Relaxed structures from a DFT study of SiI4 adsorbed on TiN(111), with a full layer of NH in the places of the next N

They can include metastable forms and reference structures, such as a clean host or a free molecule. Learned potentials proposed many of the starting structures, and made any amorphous part.

A slab (H12I4N48O12SiTi48), relaxed in r2SCAN+rVV10 with the first 48 atoms held:
125
Lattice="10.3475 0 0 -5.1737 8.9612 0 0 0 31" pbc="T T F"
O 1.725 0 5
O 6.898 0 5
O -0.862 1.494 5
O 4.311 1.494 5
O 1.725 2.987 5
O 6.898 2.987 5
O -0.862 4.481 5
O 4.311 4.481 5
O -3.449 5.974 5
O 1.725 5.974 5
O -0.862 7.468 5
O 4.311 7.468 5
Ti 3.449 0 5.95
Ti 8.623 0 5.95
Ti 0.862 1.494 5.95
Ti 6.036 1.494 5.95
Ti -1.725 2.987 5.95
Ti 3.449 2.987 5.95
Ti 0.862 4.481 5.95
Ti 6.036 4.481 5.95
Ti -1.725 5.974 5.95
Ti 3.449 5.974 5.95
Ti -4.311 7.468 5.95
Ti 0.862 7.468 5.95
N 0 0 7.17
N 5.174 0 7.17
N 2.587 1.494 7.17
N 7.761 1.494 7.17
N 0 2.987 7.17
N 5.174 2.987 7.17
N -2.587 4.481 7.17
N 2.587 4.481 7.17
N 0 5.974 7.17
N 5.174 5.974 7.17
N -2.587 7.468 7.17
N 2.587 7.468 7.17
Ti 1.725 0 8.389
Ti 6.898 0 8.389
Ti -0.862 1.494 8.389
Ti 4.311 1.494 8.389
Ti 1.725 2.987 8.389
Ti 6.898 2.987 8.389
Ti -0.862 4.481 8.389
Ti 4.311 4.481 8.389
Ti -3.449 5.974 8.389
Ti 1.725 5.974 8.389
Ti -0.862 7.468 8.389
Ti 4.311 7.468 8.389
N 3.45 0.001 9.61
N 8.623 0 9.61
N 0.863 1.494 9.611
N 6.036 1.493 9.61
N -1.724 2.987 9.61
N 3.449 2.987 9.61
N 0.862 4.481 9.61
N 6.036 4.481 9.609
N -1.724 5.975 9.61
N 3.449 5.975 9.61
N -4.311 7.469 9.61
N 0.862 7.468 9.611
Ti 0.001 0.003 10.834
Ti 5.174 0.001 10.833
Ti 2.586 1.494 10.834
Ti 7.762 1.492 10.832
Ti 0.001 2.987 10.834
Ti 5.175 2.988 10.829
Ti -2.586 4.482 10.829
Ti 2.585 4.482 10.832
Ti 0 5.975 10.833
Ti 5.174 5.975 10.829
Ti -2.585 7.471 10.832
Ti 2.588 7.469 10.834
N 4.312 1.493 12.049
N 6.898 2.988 12.047
N -0.861 4.482 12.049
N 4.312 4.481 12.046
N -3.449 5.974 12.046
N 4.311 7.469 12.049
N 1.725 0.001 12.052
N 6.899 0 12.052
N -0.862 1.494 12.052
N 1.724 2.987 12.052
N 1.724 5.975 12.052
N -0.862 7.469 12.052
Ti 3.45 0.003 13.293
Ti 8.626 0.007 13.294
Ti 0.865 1.498 13.295
Ti 6.038 1.499 13.288
Ti -1.722 2.992 13.284
Ti 3.452 2.991 13.284
Ti 0.867 4.484 13.293
Ti 6.039 4.485 13.29
Ti -1.723 5.978 13.288
Ti 3.452 5.978 13.287
Ti -4.31 7.472 13.284
Ti 0.865 7.472 13.292
N 7.761 1.496 14.348
N 5.178 2.988 14.344
N -2.588 4.486 14.343
N 2.588 4.482 14.347
N 5.172 5.971 14.343
N -2.587 7.468 14.348
N 5.174 0.003 14.355
N 2.59 1.496 14.356
N -0.001 2.989 14.356
N -0.001 5.974 14.355
N 2.589 7.468 14.355
N -5.173 8.96 14.356
H 5.169 0.01 15.37
H 2.601 1.5 15.373
H 7.738 1.52 15.363
H -0.025 2.989 15.372
H 5.153 2.991 15.361
H 2.622 4.472 15.363
H 7.755 4.455 15.36
H -0.02 5.959 15.37
H 5.185 5.976 15.36
H -2.613 7.428 15.363
H 2.597 7.451 15.37
H 5.173 8.93 15.372
I 7.938 3.097 17.894
I 3.839 3.511 17.891
I 6.253 6.862 17.893
Si 6.008 4.492 18.735
I 6.006 4.493 21.203

A slab (H12I4N48O12SiTi48), relaxed in r2SCAN+rVV10 with the first 48 atoms held:
125
Lattice="10.3475 0 0 -5.1737 8.9612 0 0 0 31" pbc="T T F"
O 1.725 0 5
O 6.898 0 5
O -0.862 1.494 5
O 4.311 1.494 5
O 1.725 2.987 5
O 6.898 2.987 5
O -0.862 4.481 5
O 4.311 4.481 5
O -3.449 5.974 5
O 1.725 5.974 5
O -0.862 7.468 5
O 4.311 7.468 5
Ti 3.449 0 5.95
Ti 8.623 0 5.95
Ti 0.862 1.494 5.95
Ti 6.036 1.494 5.95
Ti -1.725 2.987 5.95
Ti 3.449 2.987 5.95
Ti 0.862 4.481 5.95
Ti 6.036 4.481 5.95
Ti -1.725 5.974 5.95
Ti 3.449 5.974 5.95
Ti -4.311 7.468 5.95
Ti 0.862 7.468 5.95
N 0 0 7.17
N 5.174 0 7.17
N 2.587 1.494 7.17
N 7.761 1.494 7.17
N 0 2.987 7.17
N 5.174 2.987 7.17
N -2.587 4.481 7.17
N 2.587 4.481 7.17
N 0 5.974 7.17
N 5.174 5.974 7.17
N -2.587 7.468 7.17
N 2.587 7.468 7.17
Ti 1.725 0 8.389
Ti 6.898 0 8.389
Ti -0.862 1.494 8.389
Ti 4.311 1.494 8.389
Ti 1.725 2.987 8.389
Ti 6.898 2.987 8.389
Ti -0.862 4.481 8.389
Ti 4.311 4.481 8.389
Ti -3.449 5.974 8.389
Ti 1.725 5.974 8.389
Ti -0.862 7.468 8.389
Ti 4.311 7.468 8.389
N 3.45 0.001 9.611
N 8.623 0.001 9.61
N 0.863 1.494 9.611
N 6.036 1.494 9.611
N -1.724 2.987 9.611
N 3.449 2.987 9.61
N 0.862 4.481 9.611
N 6.036 4.481 9.609
N -1.724 5.974 9.61
N 3.449 5.974 9.609
N -4.311 7.468 9.609
N 0.862 7.468 9.611
Ti 0.001 0.002 10.832
Ti 5.174 0.001 10.834
Ti 2.588 1.495 10.834
Ti 7.762 1.494 10.834
Ti 0 2.988 10.834
Ti 5.175 2.987 10.832
Ti -2.586 4.481 10.832
Ti 2.587 4.482 10.832
Ti 0 5.975 10.834
Ti 5.174 5.975 10.828
Ti -2.586 7.469 10.832
Ti 2.587 7.468 10.832
N 1.725 0.001 12.05
N 4.311 4.481 12.046
N -3.448 5.975 12.046
N 4.312 7.469 12.046
N 6.898 0.001 12.052
N -0.862 1.494 12.052
N 4.311 1.494 12.051
N 1.725 2.987 12.052
N 6.899 2.987 12.05
N -0.862 4.481 12.052
N 1.724 5.974 12.05
N -0.862 7.468 12.051
Ti 3.45 0.001 13.292
Ti 8.625 0.006 13.289
Ti 0.862 1.495 13.292
Ti 6.036 1.501 13.292
Ti -1.724 2.995 13.292
Ti 3.451 2.99 13.289
Ti 0.868 4.485 13.292
Ti 6.037 4.487 13.283
Ti -1.721 5.978 13.289
Ti 3.454 5.978 13.283
Ti -4.31 7.47 13.283
Ti 0.868 7.472 13.292
N 10.346 0 14.347
N 5.172 2.989 14.347
N -2.586 4.484 14.347
N 2.59 4.48 14.347
N 5.174 5.975 14.35
N -2.586 7.466 14.347
N 2.59 7.47 14.347
N 5.174 0.001 14.355
N 2.586 1.492 14.355
N 7.76 1.497 14.355
N 0.001 2.988 14.355
N 0.004 5.975 14.355
H 2.585 1.49 15.371
H 7.759 1.481 15.371
H -0.004 2.979 15.37
H 5.175 3.02 15.363
H 2.615 4.498 15.363
H 7.717 4.488 15.363
H -0.01 5.967 15.371
H 5.169 5.966 15.367
H -2.63 7.446 15.362
H 2.615 7.434 15.363
H 5.177 8.912 15.363
H -0.005 8.954 15.37
I 6.357 3.909 17.902
I 2.809 5.963 17.902
I -3.985 8.011 17.904
Si 5.176 5.961 18.767
I 5.175 5.957 21.236

A slab (H12I4N48O12SiTi48), relaxed in rev-vdW-DF2 with the first 48 atoms held:
125
Lattice="10.362 0 0 -5.181 8.9737 0 0 0 31.0434" pbc="T T F"
O 1.727 0 5.007
O 6.908 0 5.007
O -0.863 1.496 5.007
O 4.317 1.496 5.007
O 1.727 2.991 5.007
O 6.908 2.991 5.007
O -0.863 4.487 5.007
O 4.317 4.487 5.007
O -3.454 5.982 5.007
O 1.727 5.982 5.007
O -0.863 7.479 5.007
O 4.317 7.479 5.007
Ti 3.454 0 5.958
Ti 8.635 0 5.958
Ti 0.863 1.496 5.958
Ti 6.045 1.496 5.958
Ti -1.727 2.991 5.958
Ti 3.454 2.991 5.958
Ti 0.863 4.487 5.958
Ti 6.045 4.487 5.958
Ti -1.727 5.982 5.958
Ti 3.454 5.982 5.958
Ti -4.317 7.479 5.958
Ti 0.863 7.479 5.958
N 0 0 7.18
N 5.181 0 7.18
N 2.591 1.496 7.18
N 7.772 1.496 7.18
N 0 2.991 7.18
N 5.181 2.991 7.18
N -2.591 4.487 7.18
N 2.591 4.487 7.18
N 0 5.982 7.18
N 5.181 5.982 7.18
N -2.591 7.479 7.18
N 2.591 7.479 7.18
Ti 1.727 0 8.401
Ti 6.908 0 8.401
Ti -0.863 1.496 8.401
Ti 4.317 1.496 8.401
Ti 1.727 2.991 8.401
Ti 6.908 2.991 8.401
Ti -0.863 4.487 8.401
Ti 4.317 4.487 8.401
Ti -3.454 5.982 8.401
Ti 1.727 5.982 8.401
Ti -0.863 7.479 8.401
Ti 4.317 7.479 8.401
N 3.454 0.001 9.624
N 8.635 0.001 9.622
N 0.865 1.497 9.623
N 6.044 1.496 9.624
N -1.726 2.992 9.624
N 3.455 2.992 9.624
N 0.864 4.488 9.624
N 6.045 4.486 9.623
N -1.727 5.983 9.624
N 3.454 5.983 9.622
N -4.317 7.479 9.622
N 0.863 7.479 9.623
Ti 0.002 0.003 10.845
Ti 5.18 0.002 10.849
Ti 2.592 1.498 10.849
Ti 7.772 1.498 10.848
Ti 0.002 2.995 10.849
Ti 5.182 2.991 10.849
Ti -2.589 4.487 10.849
Ti 2.591 4.488 10.848
Ti -0.001 5.984 10.849
Ti 5.183 5.983 10.845
Ti -2.589 7.479 10.848
Ti 2.59 7.48 10.845
N 1.729 0.001 12.065
N 6.907 0.002 12.065
N -0.863 1.498 12.064
N 4.318 1.497 12.07
N 1.728 2.993 12.068
N 6.908 2.992 12.068
N -0.863 4.488 12.069
N 4.317 4.487 12.065
N -3.452 5.983 12.064
N 1.726 5.982 12.064
N -0.864 7.479 12.068
N 4.318 7.479 12.06
Ti 3.456 0.003 13.309
Ti 8.637 0.002 13.299
Ti 0.864 1.497 13.302
Ti 6.047 1.5 13.309
Ti -1.726 2.994 13.308
Ti 3.455 2.995 13.309
Ti 0.866 4.49 13.308
Ti 6.046 4.493 13.302
Ti -1.725 5.987 13.309
Ti 3.457 5.987 13.299
Ti -4.317 7.482 13.299
Ti 0.868 7.481 13.302
N 5.184 0 14.381
N 2.589 1.495 14.381
N 7.773 1.496 14.376
N -0.001 2.989 14.381
N 5.181 2.995 14.381
N -2.592 4.49 14.381
N 2.591 4.489 14.376
N 0.004 5.984 14.381
N 5.177 5.984 14.367
N -2.591 7.479 14.376
N 2.594 7.482 14.367
N -5.179 8.971 14.367
H 10.338 0.006 15.393
H 2.568 1.487 15.406
H 7.797 1.452 15.401
H 0.002 2.968 15.407
H 5.183 3.003 15.406
H 2.606 4.524 15.402
H 7.751 4.485 15.407
H 0.009 5.989 15.407
H 5.197 5.99 15.394
H 2.588 7.448 15.393
H -2.642 7.468 15.401
H 0.009 8.954 15.406
I 9.385 0.922 17.922
I 2.299 6.175 17.924
I 6.461 6.393 17.924
Si 4.318 7.49 18.778
I 4.32 7.492 21.266

A slab (H12I4N48O12SiTi48), relaxed in vdW-DF2 with the first 48 atoms held:
125
Lattice="10.6041 0 0 -5.3021 9.1834 0 0 0 31.7688" pbc="T T F"
O 1.768 0 5.124
O 7.069 0 5.124
O -0.883 1.531 5.124
O 4.418 1.531 5.124
O 1.768 3.061 5.124
O 7.069 3.061 5.124
O -0.883 4.592 5.124
O 4.418 4.592 5.124
O -3.535 6.122 5.124
O 1.768 6.122 5.124
O -0.883 7.653 5.124
O 4.418 7.653 5.124
Ti 3.534 0 6.098
Ti 8.837 0 6.098
Ti 0.883 1.531 6.098
Ti 6.186 1.531 6.098
Ti -1.768 3.061 6.098
Ti 3.534 3.061 6.098
Ti 0.883 4.592 6.098
Ti 6.186 4.592 6.098
Ti -1.768 6.122 6.098
Ti 3.534 6.122 6.098
Ti -4.418 7.653 6.098
Ti 0.883 7.653 6.098
N 0 0 7.348
N 5.302 0 7.348
N 2.651 1.531 7.348
N 7.953 1.531 7.348
N 0 3.061 7.348
N 5.302 3.061 7.348
N -2.651 4.592 7.348
N 2.651 4.592 7.348
N 0 6.122 7.348
N 5.302 6.122 7.348
N -2.651 7.653 7.348
N 2.651 7.653 7.348
Ti 1.768 0 8.597
Ti 7.069 0 8.597
Ti -0.883 1.531 8.597
Ti 4.418 1.531 8.597
Ti 1.768 3.061 8.597
Ti 7.069 3.061 8.597
Ti -0.883 4.592 8.597
Ti 4.418 4.592 8.597
Ti -3.535 6.122 8.597
Ti 1.768 6.122 8.597
Ti -0.883 7.653 8.597
Ti 4.418 7.653 8.597
N 3.535 0.001 9.848
N 8.837 0.001 9.846
N 0.885 1.532 9.847
N 6.185 1.531 9.848
N -1.767 3.062 9.847
N 3.535 3.062 9.848
N 0.884 4.593 9.847
N 6.186 4.591 9.847
N -1.767 6.122 9.847
N 3.535 6.122 9.846
N -4.418 7.653 9.846
N 0.883 7.654 9.847
Ti 0.002 0.003 11.095
Ti 5.301 0.002 11.102
Ti 2.653 1.533 11.102
Ti 7.954 1.533 11.1
Ti 0.001 3.065 11.1
Ti 5.303 3.061 11.102
Ti -2.649 4.592 11.101
Ti 2.651 4.592 11.1
Ti -0.001 6.124 11.1
Ti 5.303 6.123 11.095
Ti -2.649 7.654 11.1
Ti 2.65 7.655 11.095
N 1.769 0.001 12.342
N 7.069 0.001 12.342
N -0.884 1.533 12.341
N 4.419 1.531 12.349
N 1.768 3.062 12.346
N 7.07 3.061 12.346
N -0.884 4.592 12.347
N 4.418 4.591 12.342
N -3.533 6.122 12.341
N 1.766 6.122 12.341
N -0.884 7.653 12.346
N 4.419 7.653 12.337
Ti 3.537 0.003 13.628
Ti 8.838 0.002 13.616
Ti 0.883 1.533 13.617
Ti 6.189 1.535 13.628
Ti -1.767 3.065 13.626
Ti 3.536 3.065 13.628
Ti 0.886 4.594 13.626
Ti 6.188 4.599 13.617
Ti -1.764 6.128 13.626
Ti 3.539 6.127 13.616
Ti -4.417 7.658 13.616
Ti 0.888 7.656 13.617
N 2.649 1.53 14.694
N 7.955 1.53 14.688
N -0.001 3.058 14.693
N 5.303 3.065 14.694
N -2.653 4.595 14.693
N 2.652 4.594 14.688
N 0.004 6.123 14.693
N 5.299 6.124 14.676
N -2.653 7.653 14.688
N 2.654 7.656 14.676
N -5.301 9.181 14.676
N 0.003 9.182 14.694
H 10.583 0.014 15.698
H 2.627 1.524 15.714
H 7.984 1.495 15.709
H 0 3.037 15.714
H 5.308 3.078 15.714
H 2.66 4.632 15.709
H 7.932 4.597 15.714
H 0.016 6.13 15.714
H 5.324 6.127 15.698
H -2.697 7.638 15.709
H 2.644 7.625 15.698
H 0.011 9.163 15.714
I 9.624 0.968 18.299
I 2.296 6.309 18.299
I 6.627 6.481 18.3
Si 4.412 7.648 19.18
I 4.41 7.646 21.729
